Relaxed surfaces of ZrO2 (Pbcn)

Miller indices refer to the conventional cell with roughly a = 4.9 Å, b = 5.9 Å, c = 5.3 Å. A slab's termination, or an adsorbate's site, needn't be the most stable one. Unless it was free, the lattice is the bulk crystal's, which may come from another functional.

A (111) slab (32 O and 16 Zr atoms), relaxed in r2SCAN:
48
Lattice="7.2304 0 0 3.4475 6.764 0 0 0 26.6046" pbc="T T F"
O 3.754 6.346 7.576
O 8.141 6.157 7.833
O 5.89 4.08 7.913
O 2.575 3.628 8.385
Zr 6.116 0.623 8.535
Zr 7.752 4.335 8.546
O 7.692 2.111 8.702
Zr 4.268 4.846 8.741
Zr 2.404 1.576 9.051
O 4.453 1.747 9.425
O 5.679 6.386 9.638
O 10.006 6.143 10.012
O 7.561 4.427 10.553
O 4.683 4.22 10.819
O 2.326 2.141 10.985
Zr 4.411 2.35 11.501
Zr 6.069 5.717 11.549
O 6.386 1.754 11.614
O 4.257 0.169 11.899
Zr 7.94 3.004 12.021
Zr 9.689 6.343 12.004
O 4.492 6.567 12.519
O 9.455 4.441 12.699
O 6.565 4.278 13.032
O 4.113 2.486 13.572
O 1.223 2.323 13.906
O 6.186 0.197 14.086
Zr 0.989 0.421 14.601
Zr 2.738 3.76 14.584
O 6.421 6.595 14.706
O 4.292 5.01 14.99
Zr 4.609 1.047 15.056
Zr 6.267 4.414 15.104
O 8.352 4.623 15.62
O 5.995 2.544 15.786
O 3.116 2.337 16.051
O 0.672 0.621 16.593
O 4.999 0.378 16.967
O 6.225 5.017 17.179
Zr 8.274 5.188 17.553
Zr 6.41 1.918 17.864
O 2.985 4.653 17.902
Zr 2.926 2.429 18.058
Zr 4.562 6.141 18.07
O 8.103 3.136 18.219
O 4.788 2.684 18.691
O 2.537 0.607 18.771
O 6.924 0.418 19.029

A (211) slab (40 O and 20 Zr atoms), relaxed in r2SCAN:
60
Lattice="7.75 0 0 -0.6914 9.193 0 0 0 25.2201" pbc="T T F"
O 5.774 0.062 7.497
O 5.58 4.115 7.57
Zr 5.506 1.965 8.002
O 0.194 6.706 8.236
O 3.219 6.961 8.316
O 3.547 2.747 8.365
Zr 7.132 4.959 8.624
O 7.288 2.461 8.814
Zr 3.835 4.88 8.773
O 5.453 6.058 9.222
Zr 4.824 8.103 9.157
Zr 1.564 7.424 9.513
O 1.907 5.144 9.605
O 1.943 0.366 9.718
O 5.058 1.006 9.718
Zr 3.248 1.849 10.263
O 6.444 8.566 10.402
Zr 0 1.327 10.513
O 7.243 4.602 10.527
O 4.184 3.925 10.556
O 3.389 7.807 10.738
O 1.533 2.701 11.118
O 0.818 6.867 11.391
Zr 1.352 4.724 11.6
O 6.409 2.332 11.701
Zr 5.701 4.432 11.867
O 3.683 1.303 12.203
O 5.459 6.393 12.189
O 0.649 0.484 12.468
Zr 7.01 7.721 12.489
Zr 3.578 7.424 12.731
O 2.88 5.468 12.753
O -0.154 4.649 13.017
O 5.129 8.752 13.032
Zr 5.578 1.52 13.353
O 4.87 3.621 13.519
Zr 2.177 1.229 13.62
O 2.02 8.278 13.829
O 1.996 3.251 14.103
O -0.551 7.339 14.482
O 4.036 1.35 14.693
O 7.095 2.028 14.664
Zr 3.529 4.625 14.707
O 4.144 6.579 14.818
Zr 0.281 4.103 14.957
O 6.221 4.946 15.502
O 1.586 5.587 15.502
O 1.622 0.809 15.615
Zr 1.274 7.722 15.707
O 5.135 9.087 15.998
Zr 5.764 7.042 16.063
Zr 7.444 1.072 16.447
O 3.991 3.491 16.406
Zr 4.147 0.993 16.596
O -0.018 3.205 16.855
O -0.381 8.184 16.904
O 2.644 8.439 16.984
Zr 5.774 3.987 17.218
O 5.699 1.838 17.65
O 5.505 5.89 17.723

A (031) slab (48 O and 24 Zr atoms), relaxed in r2SCAN:
72
Lattice="4.9927 0 0 0 16.6997 0 0 0 26.7037" pbc="T T F"
O 0.91 1.595 7.764
O 1.499 15.07 8.118
O 1.406 12.187 8.436
O 3.752 4.321 8.522
Zr 2.058 0.176 8.555
O 0.794 9.154 8.806
Zr 4.855 2.784 9.005
O 1.216 6.285 9.249
Zr 0.174 10.943 9.328
O 3.469 1.422 9.445
Zr 2.286 13.69 9.4
O 3.548 15.416 9.605
Zr 2.581 5.096 9.967
Zr 0.247 7.78 10.14
O 3.861 12.44 10.132
O 1.403 3.341 10.175
O 1.173 0.506 10.348
O 3.854 9.515 10.434
O 3.712 6.534 10.942
O 1.049 14.141 10.914
O 1.132 11.222 11.096
Zr 4.785 15.81 11.091
O 3.839 3.489 11.158
Zr 2.507 1.905 11.35
O 1.466 8.2 11.666
Zr 2.603 9.943 11.89
O 1.535 5.318 11.95
O 3.77 0.546 12.144
Zr 4.898 12.688 12.08
O 3.757 14.403 12.341
Zr 0.122 4.075 12.688
O 1.167 2.264 12.82
Zr 2.647 6.775 12.882
O 3.605 11.417 12.927
O 0.992 16.117 13.029
O 3.699 8.558 13.147
O 1.294 13.056 13.556
O 4.001 5.496 13.675
O 1.387 10.196 13.776
Zr 2.346 14.838 13.822
O 3.826 2.65 13.884
Zr 4.87 0.839 14.016
O 1.236 7.211 14.363
O 1.222 4.367 14.56
Zr 0.094 8.925 14.623
Zr 2.39 11.67 14.814
O 3.457 16.295 14.753
O 3.527 13.414 15.038
Zr 2.485 3.009 15.354
O 1.153 1.425 15.545
Zr 0.207 5.803 15.612
O 3.861 10.391 15.608
O 3.944 7.472 15.79
O 1.281 15.079 15.762
O 1.139 12.099 16.269
O 3.82 4.407 16.356
O 3.59 1.573 16.529
O 1.132 9.173 16.572
Zr 4.746 13.834 16.564
Zr 2.411 16.518 16.736
O 1.445 6.197 17.099
O 1.524 3.492 17.259
Zr 2.707 7.923 17.304
Zr 4.819 10.671 17.376
O 3.776 15.328 17.455
Zr 0.138 2.129 17.698
O 4.199 12.459 17.898
Zr 2.935 4.738 18.149
O 1.241 0.593 18.182
O 3.586 9.426 18.268
O 3.494 6.543 18.585
O 4.083 3.318 18.939

A (010) slab (16 O and 8 Zr atoms), relaxed in r2SCAN:
24
Lattice="4.9927 0 0 0 5.2299 0 0 0 25.2746" pbc="T T F"
O 3.77 2.739 7.563
O 1.223 5.106 7.563
Zr 0 1.307 8.288
Zr 2.496 3.922 8.609
O 3.649 0.269 9.296
O 1.343 2.346 9.296
O 3.664 2.909 10.343
O 1.329 4.936 10.343
Zr 2.496 1.307 10.945
Zr 0 3.922 11.51
O 3.848 0.333 12.105
O 1.145 2.282 12.105
O 3.848 2.948 13.17
O 1.145 4.897 13.17
Zr 0 1.307 13.764
Zr 2.496 3.922 14.329
O 3.664 0.294 14.932
O 1.329 2.321 14.932
O 3.649 2.884 15.979
O 1.343 4.961 15.979
Zr 2.496 1.307 16.666
Zr 0 3.922 16.987
O 3.77 0.124 17.712
O 1.223 2.491 17.712

A (110) slab (24 O and 12 Zr atoms), relaxed in r2SCAN:
36
Lattice="5.2299 0 0 0 7.5919 0 0 0 24.9882" pbc="T T F"
O 0.25 0.305 7.583
O 2.365 4.101 7.583
O 2.965 1.137 8.154
Zr 3.828 2.996 8.226
O 4.88 4.933 8.154
Zr 4.017 6.792 8.226
O 0.413 2.617 9.207
O 2.202 6.413 9.207
Zr 1.28 0.772 9.295
Zr 1.335 4.568 9.295
O 3.023 3.417 10.008
O 4.822 7.212 10.008
O 2.213 0.788 11.236
O 0.402 4.584 11.236
Zr 3.964 3.518 11.88
Zr 3.881 7.314 11.88
O 4.838 1.69 12.023
O 3.006 5.486 12.023
O 2.223 3.131 12.966
O 0.392 6.927 12.966
Zr 1.349 1.303 13.108
Zr 1.266 5.099 13.108
O 3.017 0.237 13.753
O 4.828 4.033 13.753
O 0.408 1.405 14.981
O 2.207 5.201 14.981
Zr 3.95 0.253 15.693
Zr 3.895 4.049 15.693
O 3.027 2.204 15.782
O 4.817 6 15.782
Zr 1.213 1.825 16.762
O 0.35 3.684 16.834
Zr 1.402 5.621 16.762
O 2.265 7.48 16.834
O 4.98 0.72 17.405
O 2.864 4.516 17.405

A (021) slab (40 O and 20 Zr atoms), relaxed in r2SCAN:
60
Lattice="4.9927 0 0 0 11.9213 0 0 0 26.8873" pbc="T T F"
O 1.788 3.536 7.443
O 0.708 9.497 7.443
O 1.479 0.627 7.515
O 1.018 6.588 7.515
Zr 2.302 5.274 8.199
Zr 0.194 11.234 8.199
Zr 2.384 2.029 8.617
Zr 0.112 7.99 8.617
O 3.684 3.738 9.128
O 3.805 9.699 9.128
O 3.932 0.707 9.202
O 3.557 6.668 9.202
O 1.361 5.285 10
O 1.136 11.246 10
O 1.132 2.25 10.176
O 1.364 8.211 10.176
Zr 4.926 3.921 10.635
Zr 2.563 9.882 10.635
Zr 4.975 0.67 11.174
Zr 2.514 6.63 11.174
O 3.867 2.344 11.655
O 3.622 8.304 11.655
O 3.857 5.25 11.835
O 3.632 11.211 11.835
O 1.11 3.942 12.547
O 1.386 9.903 12.547
O 1.377 0.856 12.677
O 1.119 6.817 12.677
Zr 2.478 2.571 13.158
Zr 0.018 8.531 13.158
Zr 4.975 5.235 13.729
Zr 2.514 11.196 13.729
O 3.615 0.989 14.21
O 3.874 6.949 14.21
O 3.606 3.863 14.34
O 3.883 9.824 14.34
O 1.36 2.556 15.053
O 1.136 8.516 15.053
O 1.371 5.462 15.232
O 1.125 11.423 15.232
Zr 0.018 1.175 15.714
Zr 2.479 7.136 15.714
Zr 2.43 3.884 16.252
Zr 0.067 9.845 16.252
O 3.628 5.556 16.711
O 3.861 11.516 16.711
O 3.857 2.52 16.888
O 3.632 8.481 16.888
O 1.061 1.138 17.686
O 1.435 7.098 17.686
O 1.188 4.067 17.759
O 1.308 10.028 17.759
Zr 4.88 5.776 18.27
Zr 2.609 11.737 18.27
Zr 4.798 2.532 18.689
Zr 2.691 8.493 18.689
O 3.514 1.218 19.372
O 4.284 4.27 19.444
O 3.975 7.179 19.372
O 3.205 10.23 19.444

A (231) slab (64 O and 32 Zr atoms), relaxed in r2SCAN with the first 36 atoms held:
96
Lattice="9.2189 0 0 3.23 11.1311 0 0 0 27.6021" pbc="T T F"
Zr 9.294 1.207 11.889
O 8.304 10.846 11.866
O 7.28 1.532 12.027
Zr 8.985 4.874 12.075
O 3.265 10.259 12.077
O 2.241 0.945 12.237
O 9.945 3.109 12.454
O 2.932 4.926 12.615
Zr 6.431 10.311 12.617
O 4.906 2.522 12.665
Zr 2.892 2.847 12.802
O 7.111 4.339 12.826
O 5.337 6.792 13.321
Zr 9.557 8.284 13.345
Zr 6.018 0.82 13.53
O 9.517 6.205 13.532
O 7.543 8.609 13.482
O 2.504 8.023 13.693
O 10.208 10.186 13.909
O 9.184 0.872 14.07
Zr 3.464 6.258 14.072
O 5.169 9.599 14.12
O 4.145 0.285 14.281
Zr 3.155 9.924 14.258
O 2.371 2.739 14.776
Zr 6.59 4.231 14.8
O 4.576 4.556 14.937
O 6.55 2.152 14.987
Zr 6.281 7.897 14.985
O 8.756 3.969 15.148
O 7.241 6.133 15.365
Zr 9.716 2.204 15.527
O 9.447 7.95 15.526
O 2.202 5.546 15.575
Zr 9.407 5.871 15.713
O 4.408 7.363 15.736
O 2.034 0.995 7.71
O 8.736 2.446 7.798
O 8.794 5.809 8.276
Zr 9.401 0.694 8.409
O 2.276 3.993 8.691
Zr 9.388 4.054 8.827
O 10.826 7.881 8.994
O 8.303 9.311 9.044
O 4.111 9.741 8.953
Zr 3.021 1.923 9.193
Zr 6.086 9.327 9.222
O 6.465 7.404 9.278
O 5.373 1.885 9.648
Zr 8.97 7.355 9.559
O 11 10.928 9.572
O 3.543 0.059 9.773
O 0.956 1.634 9.986
Zr 8.96 10.996 10.017
Zr 2.632 8.896 10.329
O 8.053 3.73 10.402
Zr 3.022 5.156 10.407
O 10.213 5.448 10.516
O 5.219 4.963 10.631
O 3.714 7.121 10.725
O 3.218 3.157 10.797
Zr 6.158 3.2 11.121
Zr 5.898 6.824 11.244
O 5.831 8.973 11.19
O 7.928 6.585 11.274
O 10.001 8.579 11.321
O 1.554 0.492 16.328
O 11.93 9.629 16.281
Zr 3.584 0.254 16.358
O 6.881 9.236 16.412
Zr 3.325 3.878 16.481
O 6.264 3.921 16.805
O 8.998 11.088 16.877
O 4.263 2.114 16.971
O 8.488 1.629 17.086
Zr 6.46 1.921 17.195
O 1.429 3.347 17.201
Zr 10.08 9.313 17.273
O 8.526 5.444 17.616
Zr 3.752 7.213 17.586
O 5.939 7.018 17.829
O 4.109 5.193 17.954
O 10.931 7.28 18.03
Zr 3.742 10.854 18.043
O 6.247 10.805 18.324
Zr 6.461 5.154 18.409
Zr 6.626 8.881 18.381
O 8.601 8.467 18.65
O 4.409 8.897 18.558
O 11.105 10.327 18.608
Zr 9.313 3.024 18.775
O 7.206 3.084 18.911
Zr 9.3 6.383 19.193
O 0.688 1.268 19.326
O 9.965 4.631 19.804
O 7.448 6.082 19.892

A (221) slab (48 O and 24 Zr atoms), relaxed in r2SCAN:
72
Lattice="7.5919 0 0 -3.2833 11.1155 0 0 0 26.4249" pbc="T T F"
O 7.136 1.292 7.697
O 4.429 1.261 8.486
O 0.76 9.797 8.576
Zr 6.012 0.016 8.756
O 6.218 4.072 8.773
Zr 2.53 0.025 8.877
O 3.089 4.517 8.89
Zr 0.155 2.636 9.045
O -2.589 10.233 9.004
O 2.042 1.959 9.084
Zr 4.374 3.165 9.323
O 4.033 7.328 9.289
O 1.136 6.844 9.99
O 6.599 1.425 10.206
Zr -0.791 5.7 10.273
Zr 2.999 5.981 10.274
O 2.663 9.727 10.299
O 0.543 4.193 10.489
O -1.134 7.853 10.512
Zr 0.811 8.807 10.492
Zr 4.596 8.805 10.509
O -0.357 10.71 10.773
O 4.951 4.954 10.86
O 4.013 2.483 11.192
O 3.525 7.471 11.806
O 1.191 2.033 12.128
O -2.951 10.389 12.124
O 2.694 4.859 12.176
Zr 2.964 1.059 12.275
Zr 6.834 1.059 12.305
O -0.406 5.707 12.325
O 4.969 0.282 12.64
Zr 0.876 4.042 12.643
O 0.789 8.608 12.605
O 6.414 3.055 12.709
Zr 4.578 3.912 12.69
Zr -0.269 7.204 13.735
O -2.105 8.06 13.716
O 3.519 2.508 13.82
Zr 3.432 7.074 13.782
O -0.66 10.834 13.785
O 4.714 5.408 14.1
Zr -2.525 10.056 14.12
O 1.615 6.257 14.249
Zr 1.345 10.057 14.15
O 7.259 0.727 14.301
O 3.118 9.082 14.297
O 0.784 3.645 14.619
O 0.295 8.633 15.233
O -0.642 6.162 15.565
O 4.665 0.405 15.652
Zr -0.287 2.311 15.916
Zr 3.497 2.308 15.933
O 5.442 3.263 15.913
O 3.766 6.923 15.936
O 1.645 1.389 16.126
Zr 1.309 5.134 16.151
Zr 5.099 5.415 16.152
O -2.29 9.69 16.219
O 3.173 4.272 16.435
O 0.276 3.787 17.136
Zr -0.066 7.95 17.102
O 2.267 9.157 17.341
O 6.897 0.882 17.42
Zr 4.153 8.479 17.38
O 1.219 6.598 17.535
Zr 1.778 11.09 17.548
O -1.91 7.044 17.652
Zr -1.703 11.099 17.669
O 3.548 1.319 17.849
O -0.12 9.855 17.939
O -2.827 9.823 18.728
